Relaxed structures from a DFT study of BF3 adsorbed on bare TiN(111), ending in Ti

They can include metastable forms and reference structures, such as a clean host or a free molecule. Learned potentials proposed many of the starting structures, and made any amorphous part.

A slab (BF3N36O12Ti48, net moment 9.2 μB), relaxed in r2SCAN+rVV10 with the first 48 atoms held:
100
Lattice="10.3475 0 0 -5.1737 8.9612 0 0 0 25" pbc="T T F"
O 1.725 0 5
O 6.898 0 5
O -0.862 1.494 5
O 4.311 1.494 5
O 1.725 2.987 5
O 6.898 2.987 5
O -0.862 4.481 5
O 4.311 4.481 5
O -3.449 5.974 5
O 1.725 5.974 5
O -0.862 7.468 5
O 4.311 7.468 5
Ti 3.449 0 5.95
Ti 8.623 0 5.95
Ti 0.862 1.494 5.95
Ti 6.036 1.494 5.95
Ti -1.725 2.987 5.95
Ti 3.449 2.987 5.95
Ti 0.862 4.481 5.95
Ti 6.036 4.481 5.95
Ti -1.725 5.974 5.95
Ti 3.449 5.974 5.95
Ti -4.311 7.468 5.95
Ti 0.862 7.468 5.95
N 0 0 7.17
N 5.174 0 7.17
N 2.587 1.494 7.17
N 7.761 1.494 7.17
N 0 2.987 7.17
N 5.174 2.987 7.17
N -2.587 4.481 7.17
N 2.587 4.481 7.17
N 0 5.974 7.17
N 5.174 5.974 7.17
N -2.587 7.468 7.17
N 2.587 7.468 7.17
Ti 1.725 0 8.389
Ti 6.898 0 8.389
Ti -0.862 1.494 8.389
Ti 4.311 1.494 8.389
Ti 1.725 2.987 8.389
Ti 6.898 2.987 8.389
Ti -0.862 4.481 8.389
Ti 4.311 4.481 8.389
Ti -3.449 5.974 8.389
Ti 1.725 5.974 8.389
Ti -0.862 7.468 8.389
Ti 4.311 7.468 8.389
N 3.45 0.001 9.631
N 8.627 0.003 9.627
N 0.865 1.494 9.63
N 6.036 1.494 9.627
N -1.725 2.992 9.627
N 3.449 2.988 9.627
N 0.863 4.486 9.627
N 6.039 4.487 9.63
N -1.724 5.979 9.631
N 3.454 5.977 9.627
N -4.308 7.471 9.631
N 0.861 7.47 9.63
Ti 5.168 0.004 10.869
Ti 2.593 1.491 10.869
Ti 7.762 1.494 10.86
Ti 0 2.99 10.861
Ti 5.174 2.988 10.862
Ti -2.58 4.484 10.868
Ti 2.587 4.482 10.86
Ti -0.005 5.971 10.87
Ti 5.174 5.981 10.868
Ti -2.586 7.47 10.891
Ti 2.589 7.469 10.861
Ti 5.174 8.955 10.869
N 1.728 0.003 12.095
N 6.9 0.007 12.073
N -0.862 1.496 12.074
N 4.315 1.499 12.082
N 1.73 2.992 12.073
N 6.904 2.99 12.074
N -0.858 4.482 12.081
N 4.311 4.487 12.075
N -3.446 5.98 12.096
N 1.726 5.976 12.074
N -0.862 7.472 12.095
N 4.311 7.472 12.081
Ti 8.626 0.007 13.204
Ti 0.856 1.522 13.195
Ti 6.04 1.507 13.203
Ti -1.712 2.995 13.202
Ti 3.459 2.998 13.203
Ti 0.867 4.487 13.204
Ti 6.03 4.47 13.197
Ti 3.45 5.989 13.202
Ti 0.89 7.476 13.195
Ti 3.449 0 13.265
Ti -1.723 5.99 13.264
Ti -4.298 7.477 13.264
B -2.584 7.473 14.981
F -1.909 6.312 15.431
F -3.927 7.477 15.43
F -1.91 8.64 15.427

A slab (BF3N36O12Ti48, net moment 6.6 μB), relaxed in rev-vdW-DF2 with the first 48 atoms held:
100
Lattice="10.362 0 0 -5.181 8.9737 0 0 0 25.035" pbc="T T F"
O 1.727 0 5.007
O 6.908 0 5.007
O -0.863 1.496 5.007
O 4.317 1.496 5.007
O 1.727 2.991 5.007
O 6.908 2.991 5.007
O -0.863 4.487 5.007
O 4.317 4.487 5.007
O -3.454 5.982 5.007
O 1.727 5.982 5.007
O -0.863 7.479 5.007
O 4.317 7.479 5.007
Ti 3.454 0 5.958
Ti 8.635 0 5.958
Ti 0.863 1.496 5.958
Ti 6.045 1.496 5.958
Ti -1.727 2.991 5.958
Ti 3.454 2.991 5.958
Ti 0.863 4.487 5.958
Ti 6.045 4.487 5.958
Ti -1.727 5.982 5.958
Ti 3.454 5.982 5.958
Ti -4.317 7.479 5.958
Ti 0.863 7.479 5.958
N 0 0 7.18
N 5.181 0 7.18
N 2.591 1.496 7.18
N 7.772 1.496 7.18
N 0 2.991 7.18
N 5.181 2.991 7.18
N -2.591 4.487 7.18
N 2.591 4.487 7.18
N 0 5.982 7.18
N 5.181 5.982 7.18
N -2.591 7.479 7.18
N 2.591 7.479 7.18
Ti 1.727 0 8.401
Ti 6.908 0 8.401
Ti -0.863 1.496 8.401
Ti 4.317 1.496 8.401
Ti 1.727 2.991 8.401
Ti 6.908 2.991 8.401
Ti -0.863 4.487 8.401
Ti 4.317 4.487 8.401
Ti -3.454 5.982 8.401
Ti 1.727 5.982 8.401
Ti -0.863 7.479 8.401
Ti 4.317 7.479 8.401
N 8.639 0.003 9.637
N 0.867 1.496 9.641
N 6.044 1.496 9.638
N -1.727 2.997 9.638
N 3.454 2.991 9.638
N 0.864 4.492 9.638
N 6.048 4.493 9.641
N -1.727 5.988 9.642
N 3.458 5.985 9.638
N -4.312 7.481 9.642
N 0.862 7.481 9.641
N -1.728 8.973 9.642
Ti 5.176 0.005 10.884
Ti 2.597 1.494 10.884
Ti 7.773 1.496 10.873
Ti 0 2.993 10.871
Ti 5.181 2.991 10.872
Ti -2.584 4.492 10.884
Ti 2.591 4.489 10.873
Ti -0.005 5.98 10.884
Ti 5.182 5.991 10.884
Ti -2.59 7.479 10.908
Ti 2.592 7.479 10.871
Ti 5.181 8.968 10.884
N 1.73 0.002 12.122
N 6.91 0.005 12.099
N -0.862 1.5 12.099
N 4.321 1.503 12.109
N 1.73 2.995 12.099
N 6.91 2.994 12.099
N -0.858 4.486 12.108
N 4.318 4.49 12.099
N -3.451 5.988 12.124
N 1.73 5.986 12.099
N -0.864 7.482 12.122
N 4.314 7.482 12.108
Ti 8.636 0.008 13.205
Ti 0.857 1.52 13.202
Ti 6.049 1.507 13.206
Ti -1.72 2.998 13.206
Ti 3.461 3.001 13.206
Ti 0.87 4.492 13.205
Ti 6.038 4.476 13.203
Ti 3.456 5.992 13.206
Ti 0.888 7.485 13.202
Ti -1.727 5.997 13.274
Ti -4.305 7.485 13.273
Ti -1.729 8.97 13.272
B -2.587 7.485 14.997
F -1.909 8.659 15.45
F -1.908 6.311 15.452
F -3.942 7.485 15.451

A slab (BF3N36O12Ti48, net moment 6.2 μB), relaxed in vdW-DF2 with the first 48 atoms held:
100
Lattice="10.6041 0 0 -5.3021 9.1834 0 0 0 25.62" pbc="T T F"
O 1.768 0 5.124
O 7.069 0 5.124
O -0.883 1.531 5.124
O 4.418 1.531 5.124
O 1.768 3.061 5.124
O 7.069 3.061 5.124
O -0.883 4.592 5.124
O 4.418 4.592 5.124
O -3.535 6.122 5.124
O 1.768 6.122 5.124
O -0.883 7.653 5.124
O 4.418 7.653 5.124
Ti 3.534 0 6.098
Ti 8.837 0 6.098
Ti 0.883 1.531 6.098
Ti 6.186 1.531 6.098
Ti -1.768 3.061 6.098
Ti 3.534 3.061 6.098
Ti 0.883 4.592 6.098
Ti 6.186 4.592 6.098
Ti -1.768 6.122 6.098
Ti 3.534 6.122 6.098
Ti -4.418 7.653 6.098
Ti 0.883 7.653 6.098
N 0 0 7.348
N 5.302 0 7.348
N 2.651 1.531 7.348
N 7.953 1.531 7.348
N 0 3.061 7.348
N 5.302 3.061 7.348
N -2.651 4.592 7.348
N 2.651 4.592 7.348
N 0 6.122 7.348
N 5.302 6.122 7.348
N -2.651 7.653 7.348
N 2.651 7.653 7.348
Ti 1.768 0 8.597
Ti 7.069 0 8.597
Ti -0.883 1.531 8.597
Ti 4.418 1.531 8.597
Ti 1.768 3.061 8.597
Ti 7.069 3.061 8.597
Ti -0.883 4.592 8.597
Ti 4.418 4.592 8.597
Ti -3.535 6.122 8.597
Ti 1.768 6.122 8.597
Ti -0.883 7.653 8.597
Ti 4.418 7.653 8.597
N 8.841 0.002 9.859
N 0.887 1.53 9.863
N 6.185 1.53 9.86
N -1.768 3.066 9.859
N 3.534 3.061 9.86
N 0.883 4.597 9.859
N 6.189 4.597 9.862
N -1.768 6.128 9.866
N 3.539 6.125 9.859
N -4.413 7.655 9.865
N 0.881 7.655 9.863
N -1.769 9.182 9.866
Ti 5.295 0.005 11.136
Ti 2.659 1.527 11.136
Ti 7.954 1.531 11.124
Ti -0.001 3.063 11.12
Ti 5.302 3.061 11.12
Ti -2.643 4.597 11.136
Ti 2.651 4.593 11.124
Ti -0.007 6.119 11.136
Ti 5.303 6.132 11.136
Ti 2.653 7.653 11.12
Ti 5.302 9.175 11.136
Ti -2.651 7.654 11.17
N 1.771 0 12.408
N 7.071 0.004 12.379
N -0.884 1.533 12.379
N 4.422 1.537 12.389
N 1.77 3.064 12.379
N 7.072 3.062 12.379
N -0.879 4.59 12.388
N 4.418 4.595 12.379
N -3.531 6.128 12.409
N 1.769 6.124 12.38
N -0.886 7.656 12.408
N 4.415 7.656 12.388
Ti 8.839 0.005 13.512
Ti 6.188 1.541 13.513
Ti 0.874 1.558 13.506
Ti -1.76 3.068 13.513
Ti 3.542 3.068 13.513
Ti 0.887 4.596 13.512
Ti 6.177 4.576 13.507
Ti 3.537 6.132 13.513
Ti 0.912 7.659 13.506
Ti 3.535 0.002 13.595
Ti -1.765 6.13 13.596
Ti -4.413 7.659 13.596
B -2.649 7.657 15.348
F -1.964 6.473 15.812
F -4.017 7.657 15.812
F -1.965 8.842 15.811
